Relaxed structures from a DFT study of a Ga dangling bond (backed by three N) near the interface of SiO2 on the polar faces of Al0.25Ga0.75N

They can include metastable forms and reference structures, such as a clean host or a free molecule. Learned potentials proposed many of the starting structures, and made any amorphous part.

A reaction's end (Al20Ga59H7N75O74Si33, net moment 1 μB), relaxed in r2SCAN:
268
Lattice="11.4786 0 0 -0.4415 11.4701 0 0.8757 -0.6175 24.9292" pbc="T T T"
N 2.295 8.838 0.441
N 8.489 7.18 0.489
N 4.623 11.063 0.569
N 9.401 4.156 0.673
N 6.241 4.895 0.739
N 3.298 5.718 0.709
N 0.159 6.444 0.695
N 5.421 7.936 0.674
N 1.035 3.393 0.838
N 10.749 9.561 0.837
N 7.78 10.33 0.829
N 1.874 0.411 0.867
N 10.372 1.133 0.92
N 7.223 1.905 0.857
N 4.135 2.697 0.944
Ga 10.29 7.709 1.227
Ga 4.095 9.302 1.206
Ga 6.788 0.085 1.342
Ga 3.746 0.847 1.295
Ga 11.153 4.696 1.329
Ga 8.03 5.407 1.25
Ga 1.921 7.028 1.259
Ga 7.217 8.521 1.303
Al 1.047 10.061 1.277
Ga 9.01 2.392 1.399
Ga 2.789 3.974 1.415
Al 5.022 6.177 1.37
Al 9.481 10.854 1.426
Al 0.591 1.656 1.452
Ga 5.911 3.17 1.496
N 8.037 5.445 3.237
N 1.979 7.004 3.246
N 10.275 7.713 3.204
N 4.114 9.223 3.21
N 1.105 9.974 3.191
N 6.779 0.085 3.291
N 3.735 0.851 3.27
N 0.629 1.642 3.313
N 8.973 2.402 3.341
N 2.816 3.993 3.349
N 11.172 4.685 3.272
N 5.014 6.216 3.274
N 7.163 8.484 3.25
N 9.444 10.792 3.297
N 5.915 3.203 3.408
Ga 10.78 9.496 3.848
Ga 1.958 0.323 3.856
Ga 10.325 1.119 3.918
Ga 4.128 2.647 3.939
Ga 1.038 3.436 3.933
Ga 9.395 4.206 3.918
Al 6.325 4.97 3.922
Al 3.271 5.74 3.902
Ga 0.168 6.475 3.863
Ga 8.514 7.219 3.888
Al 5.431 7.986 3.864
Al 2.392 8.751 3.868
Ga 7.663 10.273 3.915
Ga 4.58 11.017 3.911
Ga 7.211 1.866 3.968
N 1.954 0.327 5.796
N 10.323 1.106 5.848
N 6.335 4.961 5.822
N 3.248 5.739 5.808
N 0.195 6.437 5.838
N 8.522 7.236 5.841
N 5.43 8.02 5.78
N 2.424 8.718 5.793
N 10.771 9.5 5.792
N 7.194 1.825 5.905
N 4.125 2.638 5.88
N 1.008 3.443 5.862
N 9.448 4.208 5.864
N 7.628 10.305 5.872
N 4.612 10.999 5.876
Ga 0.63 1.614 6.429
Ga 8.984 2.391 6.449
Al 11.19 4.682 6.445
Al 1.938 6.964 6.403
Ga 10.307 7.726 6.437
Ga 1.065 10.01 6.406
Ga 9.436 10.777 6.444
Al 6.772 0.074 6.503
Ga 3.713 0.825 6.472
Ga 5.906 3.173 6.5
Ga 2.793 3.939 6.454
Ga 8.09 5.454 6.521
Ga 5.026 6.241 6.498
Ga 7.19 8.508 6.508
Al 4.158 9.251 6.45
N 11.19 4.639 8.333
N 1.945 6.924 8.31
N 1.077 10.047 8.347
N 6.769 0.085 8.407
N 3.683 0.865 8.422
N 0.679 1.566 8.354
N 8.982 2.377 8.362
N 2.828 3.89 8.404
N 10.281 7.733 8.378
N 4.203 9.23 8.365
N 9.455 10.768 8.381
N 5.877 3.207 8.46
N 8.048 5.431 8.478
N 5.079 6.239 8.508
N 7.157 8.487 8.48
Ga 10.354 1.122 8.945
Ga 0.124 6.436 8.924
Ga 2.401 8.739 8.871
Al 1.949 0.32 8.986
Ga 7.231 1.882 9.045
Al 4.136 2.635 8.958
Ga 1.031 3.351 9.021
Ga 9.422 4.141 9.032
Ga 3.296 5.661 8.995
Ga 10.794 9.501 9.009
Al 6.338 4.933 9.144
Ga 8.523 7.231 9.114
Ga 7.688 10.289 9.057
Ga 4.561 11.044 9.083
Al 5.445 8.012 9.16
N 10.403 1.193 10.821
N 4.105 2.675 10.811
N 0.168 6.452 10.849
N 2.399 8.631 10.79
N 1.944 0.251 10.856
N 7.293 1.886 10.991
N 0.997 3.271 10.986
N 9.443 4.077 10.955
N 3.246 5.7 11.046
N 10.845 9.496 10.975
N 7.779 10.326 10.997
N 6.339 4.916 11.105
N 8.54 7.233 11.059
N 5.377 8.085 11.146
N 4.51 11.036 11.087
Al 1.886 6.926 11.155
Ga 9.618 10.897 11.447
Ga 2.749 3.808 11.52
Ga 11.212 4.645 11.506
Ga 1.171 9.96 11.484
Ga 6.805 0.106 11.614
Ga 3.647 0.97 11.611
Al 9.074 2.312 11.572
Ga 5.864 3.056 11.59
Al 3.942 9.311 11.646
Al 0.685 1.416 11.72
Ga 8.185 5.395 11.673
Ga 10.34 7.724 11.714
Ga 7.265 8.569 11.742
Ga 5.041 6.229 11.806
O 2.277 1.76 12.853
O 11.317 0.263 12.992
O 5.233 2.075 13.085
H 2.689 4.451 13.099
O 2.6 9.58 13.064
H 10.571 7.849 13.226
O 9.305 1.918 13.259
O 11.456 5.113 13.25
O 6.897 -0.126 13.383
O 8.758 5.271 13.385
O 7.439 8.863 13.54
O 5.035 6.089 13.638
H 2.419 1.894 13.8
Si 10.168 0.813 14.062
Si 10.15 5.231 14.185
Si 7.343 10.317 14.239
O 8.848 10.965 14.445
Si 5.304 2.385 14.669
Si 2.938 9.364 14.68
O 6.439 3.548 14.816
O 3.575 7.896 14.8
O 4.02 10.529 14.867
Si 4.266 6.447 15.006
O 3.776 2.852 15.06
O 10.209 3.958 15.179
O 3.03 5.361 15.193
O 10.19 6.526 15.193
O 10.925 1.447 15.347
O 5.687 1.183 15.677
O 1.252 3.339 15.66
O 6.545 10.281 15.666
Si 2.77 3.878 15.814
O 1.771 9.482 15.785
Si 11.173 2.941 15.942
O 7.845 5.591 15.941
Si 5.144 11.052 15.903
Si 7.214 4.089 16.128
Si 9.03 6.679 16.295
O 5.145 6.508 16.395
O 8.647 8.262 16.465
O 8.232 2.977 16.705
O 10.884 9.704 16.66
Si 0.921 9.418 17.17
O 6.059 4.236 17.265
Si 9.428 9.413 17.313
O 3.116 3.893 17.364
O 4.583 10.676 17.365
O 10.716 2.977 17.511
O 8.548 10.754 17.562
Si 5.679 5.733 17.751
O 9.56 6.237 17.763
O 1.034 7.975 17.942
Si 9.165 2.931 18.041
O 1.413 10.574 18.224
O 7.01 6.277 18.545
Si 3.17 4.661 18.77
O 4.471 5.632 18.817
O 9.795 8.911 18.817
Si 5.282 -0.384 18.905
Si 8.422 0.041 18.9
O 8.918 1.571 18.858
O 1.86 5.593 18.923
Si 8.531 5.775 18.929
O 6.837 -0.023 19.024
O 8.713 4.16 19.012
O 4.454 0.983 19.18
Si 1.397 7.102 19.28
Si 1.625 -0.362 19.757
O 3.296 3.463 19.829
O 4.419 9.808 19.823
O 2.044 1.183 20.005
O 2.647 7.828 19.998
Si 3.51 1.895 20.136
Si 9.884 9.841 20.15
O 11.114 10.885 20.128
O 8.564 10.758 20.218
O 8.978 6.449 20.319
O 11.625 6.911 20.311
Si 3.246 9.142 20.725
O 2.063 10.246 20.806
Si 10.226 7.138 21.083
O 10.026 8.732 21.299
O 4.263 1.938 21.564
O 5.793 -0.214 22.056
O 3.635 8.701 22.245
Si 5.227 1.18 22.598
O 10.144 6.489 22.598
O 6.15 8.649 23.14
O 5.364 4.213 23.209
O 1.564 7.31 23.226
O 11.488 4.271 23.27
O 2.76 4.707 23.33
O 10.201 1.916 23.368
O 6.427 1.954 23.374
O 8.785 4.108 23.366
O 7.407 6.265 23.386
O 8.204 -0.553 23.545
O 1.555 0.882 23.489
O 4.679 6.625 23.529
Ga 6.016 10.391 23.496
O 8.732 8.339 23.559
Si 2.696 8.385 23.551
O 10.339 10.354 23.603
O 4.139 0.62 23.744
Ga 7.023 3.732 23.722
Ga 1.193 5.572 23.671
Si 8.963 6.755 23.682
O 1.979 9.859 23.679
Si 10.212 3.461 23.785
Si 4.21 5.087 23.834
Si 6.154 7.248 23.824
Ga 11.286 0.596 23.87
Si 2.711 -0.062 24.038
Si 8.864 9.867 23.987
H 1.94 2.762 24.742
H 11.572 9.035 24.745
H 8.061 1.26 24.761
H 5.117 2.126 24.861

A reaction's end (Al20Ga59H7N75O74Si33, net moment 1 μB), relaxed in r2SCAN:
268
Lattice="11.4786 0 0 -0.4415 11.4701 0 0.8757 -0.6175 24.9292" pbc="T T T"
N 2.258 8.838 0.427
N 8.457 7.18 0.484
N 4.579 11.059 0.566
N 9.363 4.156 0.665
N 6.205 4.893 0.731
N 3.256 5.715 0.701
N 0.12 6.443 0.68
N 5.387 7.928 0.665
N 1.831 0.411 0.848
N 7.182 1.902 0.848
N 0.995 3.393 0.829
N 10.715 9.562 0.816
N 7.741 10.317 0.811
N 10.333 1.134 0.91
N 4.092 2.7 0.947
Ga 7.993 5.406 1.239
Ga 1.88 7.029 1.244
Ga 10.255 7.712 1.213
Ga 4.054 9.294 1.194
Ga 6.751 0.081 1.324
Ga 3.699 0.849 1.288
Ga 11.114 4.697 1.318
Ga 7.178 8.513 1.292
Al 1.009 10.064 1.263
Al 0.551 1.657 1.442
Ga 8.969 2.391 1.383
Ga 2.743 3.977 1.415
Al 4.98 6.172 1.359
Al 9.443 10.853 1.404
Ga 5.87 3.169 1.486
N 7.99 5.45 3.223
N 1.931 7.014 3.23
N 10.232 7.723 3.187
N 7.114 8.486 3.235
N 4.063 9.228 3.193
N 1.056 9.986 3.175
N 6.728 0.091 3.274
N 3.681 0.858 3.266
N 0.584 1.651 3.305
N 8.927 2.409 3.325
N 2.763 4.002 3.349
N 11.127 4.691 3.264
N 4.962 6.22 3.26
N 9.399 10.797 3.277
N 5.863 3.208 3.398
Ga 0.122 6.485 3.849
Al 5.378 7.992 3.844
Ga 10.736 9.504 3.837
Ga 1.904 0.329 3.857
Ga 10.277 1.127 3.898
Ga 7.165 1.875 3.944
Ga 4.074 2.657 3.932
Ga 0.988 3.442 3.934
Ga 9.349 4.212 3.902
Al 6.274 4.979 3.902
Al 3.217 5.753 3.893
Ga 8.472 7.225 3.866
Al 2.338 8.764 3.854
Ga 7.616 10.277 3.886
Ga 4.527 11.021 3.894
N 1.888 0.342 5.802
N 10.267 1.121 5.829
N 9.398 4.22 5.849
N 6.276 4.976 5.797
N 3.185 5.762 5.801
N 0.144 6.456 5.819
N 8.474 7.247 5.815
N 5.363 8.033 5.754
N 2.358 8.745 5.77
N 10.725 9.515 5.78
N 7.571 10.315 5.837
N 7.143 1.844 5.879
N 4.063 2.656 5.88
N 0.952 3.455 5.872
N 4.547 11.01 5.861
Ga 0.562 1.623 6.434
Ga 8.934 2.404 6.431
Al 11.134 4.713 6.432
Al 1.878 7.003 6.399
Ga 10.256 7.741 6.427
Al 4.083 9.255 6.437
Ga 1.01 10.022 6.432
Ga 9.379 10.787 6.407
Al 6.715 0.09 6.453
Ga 3.648 0.839 6.457
Ga 5.854 3.19 6.467
Ga 2.737 3.972 6.452
Ga 8.032 5.468 6.489
Ga 4.967 6.255 6.48
Ga 7.129 8.512 6.461
N 6.706 0.114 8.345
N 11.13 4.687 8.321
N 1.879 6.996 8.29
N 4.116 9.228 8.348
N 9.376 10.783 8.333
N 3.615 0.885 8.42
N 0.586 1.586 8.38
N 8.926 2.395 8.352
N 5.816 3.226 8.428
N 2.768 3.938 8.426
N 7.979 5.439 8.439
N 10.226 7.753 8.362
N 7.09 8.486 8.419
N 1.008 10.083 8.38
N 5.016 6.252 8.475
Ga 10.247 1.101 8.945
Al 4.086 2.661 8.905
Ga 0.096 6.491 8.949
Al 1.877 0.348 9.003
Ga 7.163 1.904 9.004
Ga 0.949 3.394 8.96
Ga 9.36 4.176 8.995
Ga 3.213 5.773 8.999
Ga 2.315 8.775 8.998
Ga 10.707 9.532 9.016
Ga 7.605 10.287 8.963
Ga 4.517 11.025 8.995
Al 6.27 4.951 9.114
Ga 8.465 7.238 9.064
Al 5.383 8.02 9.119
N 4.059 2.693 10.795
N 1.88 0.401 10.91
N 10.252 1.133 10.854
N 9.387 4.108 10.915
N 0.127 6.5 10.853
N 2.316 8.726 10.914
N 10.677 9.549 10.95
N 7.617 10.305 10.876
N 7.216 1.911 10.951
N 0.949 3.346 10.977
N 3.17 5.766 11.016
N 8.464 7.217 11
N 4.487 11.02 10.982
N 6.27 4.917 11.078
N 5.334 8.073 11.086
Ga 2.719 3.948 11.2
Ga 3.663 0.91 11.348
Ga 6.73 0.115 11.51
Al 0.505 1.548 11.511
Al 8.973 2.369 11.543
Ga 11.129 4.724 11.469
Al 1.812 7.024 11.469
Ga 9.366 10.826 11.476
Ga 5.815 3.078 11.61
Ga 7.187 8.546 11.644
Ga 8.11 5.411 11.651
Ga 10.252 7.762 11.675
Al 3.943 9.307 11.689
Ga 0.982 10.036 11.732
Ga 4.975 6.246 11.763
O 5.169 2.101 13.085
O 11.712 1.159 13.173
O 9.238 2.163 13.248
O 1.522 6.878 13.237
H 10.345 7.806 13.198
O 6.916 -0.117 13.276
O 11.302 5.098 13.272
O 3.27 9.489 13.312
O 8.615 5.201 13.387
H 0.812 6.144 13.431
O 7.579 8.916 13.404
O 5.047 6.171 13.601
O 9.122 11.074 13.614
Si 10.283 1.137 13.917
H 2.122 7.061 14.004
Si 7.562 10.414 13.978
Si 9.982 5.184 14.219
Si 5.269 2.21 14.702
Si 3.266 9.149 14.892
O 6.389 3.38 14.98
O 3.149 5.026 15.026
Si 4.275 6.224 15.009
O 3.283 7.523 15.036
O 3.745 2.531 15.193
O 10.166 3.959 15.247
O 10.074 6.509 15.182
O 4.651 9.743 15.406
O 5.664 0.892 15.531
O 10.614 1.435 15.477
O 7.158 10.528 15.546
O 1.197 3.205 15.675
Si 2.755 3.649 15.799
O 1.975 9.54 15.828
Si 11.107 2.907 16.009
O 7.848 5.473 16.038
Si 5.624 10.874 15.998
Si 7.209 3.959 16.252
O 5.203 6.325 16.357
Si 9.007 6.623 16.379
O 8.694 8.218 16.625
O 10.953 9.673 16.714
O 8.245 2.873 16.855
Si 1.032 9.406 17.161
O 3.079 3.881 17.338
O 6.091 4.135 17.419
Si 9.516 9.371 17.45
O 10.745 3.02 17.593
O 5.389 10.71 17.564
Si 5.726 5.668 17.782
O 9.599 6.147 17.811
O 8.598 10.676 17.811
O 1.116 7.948 17.928
Si 9.217 2.898 18.169
O 1.532 10.549 18.222
O 7.047 6.244 18.578
Si 3.211 4.642 18.739
O 4.481 5.656 18.797
O 1.913 5.571 18.947
O 9.971 8.87 18.93
O 9.113 1.542 19.016
Si 8.566 5.74 18.997
Si 5.583 -0.389 19.102
O 8.732 4.127 19.129
Si 8.592 0.026 19.17
O 4.589 0.896 19.189
Si 1.459 7.086 19.284
O 7.045 0.078 19.568
Si 1.789 -0.354 19.74
O 3.453 3.442 19.771
O 4.594 9.729 19.848
O 2.157 1.209 19.916
O 2.682 7.86 20.003
Si 3.637 1.874 20.085
O 11.31 10.853 20.189
O 11.69 6.832 20.313
Si 10.102 9.798 20.265
O 9.024 6.475 20.353
O 8.808 10.726 20.437
Si 3.365 9.135 20.732
O 2.28 10.331 20.798
Si 10.316 7.09 21.119
O 10.254 8.681 21.398
O 4.325 1.941 21.539
O 5.72 -0.255 22.099
O 3.66 8.667 22.265
Si 5.218 1.172 22.618
O 10.168 6.437 22.63
O 6.156 8.629 23.135
O 5.324 4.165 23.225
O 1.54 7.31 23.212
O 11.482 4.231 23.271
O 2.729 4.709 23.314
O 6.435 1.927 23.384
O 10.148 1.906 23.364
O 8.759 4.105 23.355
O 7.397 6.252 23.379
O 8.164 -0.566 23.542
O 1.513 0.882 23.47
O 4.676 6.594 23.514
O 8.738 8.327 23.518
Si 2.671 8.385 23.538
Ga 5.981 10.361 23.515
O 1.972 9.869 23.64
O 10.304 10.358 23.601
O 4.09 0.676 23.748
Ga 7 3.716 23.718
Ga 1.158 5.568 23.655
Si 8.954 6.743 23.673
Si 10.182 3.452 23.776
Si 4.18 5.069 23.827
Si 6.14 7.228 23.816
Ga 11.248 0.598 23.859
Si 2.678 -0.051 24.017
Si 8.831 9.854 23.967
H 1.901 2.766 24.733
H 11.537 9.035 24.724
H 8.013 1.261 24.751
H 5.058 2.136 24.865

A reaction's end (Al20Ga59H7N75O74Si33, net moment 1 μB), relaxed in r2SCAN:
268
Lattice="11.4786 0 0 -0.4415 11.4701 0 0.8757 -0.6175 24.9292" pbc="T T T"
N 2.29 8.826 0.432
N 8.485 7.168 0.488
N 4.616 11.05 0.567
N 9.395 4.144 0.669
N 6.237 4.881 0.735
N 3.292 5.704 0.701
N 0.153 6.432 0.688
N 5.417 7.922 0.668
N 1.028 3.379 0.833
N 10.744 9.548 0.831
N 7.774 10.315 0.828
N 1.867 0.399 0.859
N 10.366 1.121 0.918
N 7.217 1.891 0.856
N 4.128 2.683 0.942
Ga 8.025 5.394 1.248
Ga 10.286 7.697 1.225
Ga 4.088 9.287 1.203
Ga 6.782 0.072 1.34
Ga 3.737 0.833 1.295
Ga 11.148 4.684 1.325
Ga 1.915 7.015 1.253
Ga 7.21 8.506 1.303
Al 1.041 10.048 1.272
Ga 9.005 2.379 1.396
Ga 2.781 3.96 1.411
Al 5.015 6.163 1.364
Al 9.476 10.841 1.425
Al 0.585 1.643 1.451
Ga 5.904 3.157 1.493
N 8.03 5.432 3.233
N 1.97 6.991 3.238
N 10.268 7.702 3.2
N 7.154 8.469 3.25
N 4.104 9.207 3.203
N 1.096 9.96 3.185
N 6.77 0.07 3.288
N 3.725 0.836 3.268
N 0.622 1.628 3.311
N 8.968 2.389 3.337
N 2.805 3.978 3.344
N 11.164 4.671 3.269
N 5.004 6.202 3.264
N 9.438 10.777 3.295
N 5.906 3.19 3.404
Ga 1.947 0.306 3.857
Ga 10.317 1.104 3.916
Ga 4.117 2.634 3.936
Ga 1.029 3.421 3.934
Ga 9.387 4.192 3.915
Al 6.314 4.96 3.916
Al 3.261 5.727 3.894
Ga 0.16 6.462 3.859
Ga 8.509 7.205 3.885
Al 5.419 7.97 3.861
Al 2.381 8.738 3.865
Ga 10.774 9.482 3.852
Ga 7.656 10.258 3.912
Ga 4.57 11 3.906
Ga 7.205 1.853 3.959
N 1.939 0.308 5.796
N 10.313 1.088 5.847
N 6.321 4.954 5.812
N 3.236 5.726 5.794
N 0.184 6.425 5.829
N 8.517 7.223 5.839
N 5.412 8.002 5.774
N 2.41 8.706 5.785
N 10.765 9.486 5.797
N 7.191 1.81 5.894
N 4.114 2.624 5.877
N 0.995 3.427 5.865
N 9.438 4.193 5.862
N 7.619 10.288 5.87
N 4.599 10.98 5.869
Ga 0.618 1.594 6.432
Ga 8.98 2.374 6.446
Al 11.179 4.677 6.443
Al 1.93 6.951 6.4
Ga 10.302 7.71 6.443
Ga 1.059 9.992 6.424
Ga 9.427 10.759 6.445
Al 6.758 0.061 6.486
Ga 3.699 0.807 6.461
Ga 5.903 3.162 6.477
Ga 2.784 3.936 6.453
Ga 8.076 5.441 6.511
Ga 5.002 6.224 6.506
Ga 7.172 8.485 6.494
Al 4.139 9.232 6.452
N 11.175 4.642 8.331
N 1.937 6.908 8.288
N 6.75 0.077 8.386
N 3.668 0.845 8.408
N 0.66 1.542 8.362
N 8.983 2.36 8.365
N 5.883 3.196 8.428
N 2.817 3.88 8.398
N 10.278 7.72 8.389
N 4.18 9.207 8.366
N 1.071 10.03 8.371
N 9.438 10.748 8.389
N 8.032 5.418 8.47
N 5.047 6.219 8.507
N 7.134 8.459 8.462
Al 4.141 2.622 8.906
Ga 0.153 6.442 8.949
Ga 2.381 8.69 8.921
Al 1.942 0.306 9
Ga 10.34 1.098 8.96
Ga 7.222 1.871 9.027
Ga 1.017 3.342 8.979
Ga 9.407 4.135 9.01
Ga 10.788 9.486 9.015
Ga 7.649 10.261 9.011
Al 6.313 4.924 9.127
Ga 3.252 5.662 9.065
Ga 8.512 7.218 9.097
Ga 4.544 11.018 9.06
Al 5.419 7.984 9.155
N 4.156 2.645 10.742
N 2.373 8.598 10.824
N 1.947 0.27 10.89
N 10.38 1.138 10.859
N 0.962 3.279 10.944
N 0.164 6.447 10.866
N 7.712 10.285 10.946
N 7.3 1.875 10.974
N 9.428 4.068 10.951
N 8.517 7.223 11.044
N 10.824 9.502 11.01
N 6.326 4.908 11.091
N 3.202 5.616 11.082
N 5.347 8.051 11.145
N 4.506 11.017 11.067
Ga 2.756 3.739 11.435
Ga 11.193 4.655 11.39
Ga 9.511 10.836 11.367
Ga 3.669 0.97 11.545
Al 1.876 6.911 11.531
Ga 1.174 9.956 11.505
Ga 6.782 0.096 11.572
Al 9.066 2.302 11.581
Ga 5.874 3.051 11.565
Ga 8.153 5.393 11.636
Al 3.92 9.294 11.648
Al 0.684 1.462 11.71
Ga 10.321 7.712 11.696
Ga 7.216 8.537 11.724
Ga 4.98 6.187 11.809
O 2.417 2.125 12.747
O 11.566 0.548 13.132
O 5.256 2.131 13.091
O 2.65 9.656 13.083
H 10.486 7.789 13.221
O 6.941 -0.066 13.343
O 9.365 2.012 13.274
O 11.416 5.131 13.307
O 8.74 5.258 13.362
H 0.622 5.852 13.38
O 7.439 8.895 13.508
O 5.02 6.058 13.649
H 2.622 2.166 13.696
Si 10.262 0.905 14.045
Si 7.413 10.373 14.162
O 8.964 10.974 14.199
Si 10.03 5.248 14.268
Si 5.313 2.418 14.675
Si 2.985 9.381 14.687
O 3.582 7.899 14.816
O 6.442 3.58 14.861
O 4.124 10.486 14.895
Si 4.244 6.439 15.007
O 3.772 2.874 15.062
O 10.206 3.966 15.196
O 2.997 5.375 15.226
O 10.157 6.553 15.225
O 10.809 1.464 15.476
O 6.691 10.393 15.63
O 5.695 1.208 15.671
O 1.231 3.348 15.681
Si 2.759 3.888 15.832
O 1.808 9.522 15.79
Si 5.243 11.072 15.896
Si 11.156 2.954 16.005
O 7.856 5.607 15.96
Si 7.207 4.107 16.177
O 5.143 6.503 16.393
Si 9.006 6.72 16.352
O 8.65 8.303 16.51
O 10.902 9.719 16.67
O 8.24 3.012 16.759
Si 0.948 9.433 17.166
O 6.065 4.259 17.318
O 3.112 3.884 17.381
Si 9.454 9.45 17.351
O 4.728 10.678 17.37
O 10.717 3.073 17.572
O 8.582 10.793 17.611
Si 5.666 5.763 17.766
O 9.549 6.258 17.803
O 1.044 7.98 17.928
Si 9.166 2.978 18.101
O 1.439 10.579 18.23
O 6.998 6.321 18.556
Si 3.171 4.67 18.78
O 4.456 5.664 18.825
O 9.828 8.937 18.848
Si 5.336 -0.376 18.92
O 8.954 1.609 18.909
O 1.858 5.599 18.929
Si 8.461 0.076 18.957
Si 8.51 5.813 18.972
O 6.879 0.016 19.108
O 8.689 4.199 19.07
O 4.473 0.978 19.163
Si 1.399 7.113 19.275
Si 1.663 -0.344 19.76
O 3.331 3.476 19.837
O 4.45 9.803 19.813
O 2.068 1.206 19.986
O 2.641 7.854 19.99
Si 3.541 1.902 20.124
O 11.157 10.903 20.148
Si 9.928 9.863 20.185
O 8.96 6.505 20.348
O 11.621 6.915 20.299
O 8.613 10.786 20.265
Si 3.271 9.152 20.722
O 2.113 10.283 20.811
Si 10.24 7.154 21.101
O 10.074 8.75 21.328
O 4.29 1.931 21.551
O 5.788 -0.233 22.061
O 3.644 8.691 22.239
Si 5.232 1.167 22.599
O 10.156 6.486 22.605
O 6.151 8.634 23.135
O 5.361 4.196 23.205
O 1.569 7.297 23.212
O 11.486 4.257 23.265
O 2.757 4.695 23.321
O 6.432 1.938 23.376
O 10.195 1.904 23.363
O 8.783 4.099 23.358
O 7.408 6.252 23.381
O 8.198 -0.566 23.546
O 1.548 0.869 23.481
O 4.679 6.609 23.521
Si 2.697 8.374 23.542
Ga 6.011 10.373 23.501
O 8.73 8.327 23.552
O 10.333 10.345 23.606
O 4.13 0.62 23.736
Ga 7.022 3.718 23.72
Ga 1.19 5.56 23.665
Si 8.962 6.744 23.682
O 1.98 9.848 23.667
Si 10.208 3.45 23.78
Si 4.207 5.072 23.828
Si 6.153 7.234 23.819
Ga 11.28 0.586 23.871
Si 2.707 -0.072 24.03
Si 8.859 9.854 23.988
H 1.932 2.747 24.737
H 11.566 9.023 24.739
H 8.053 1.247 24.759
H 5.109 2.111 24.859
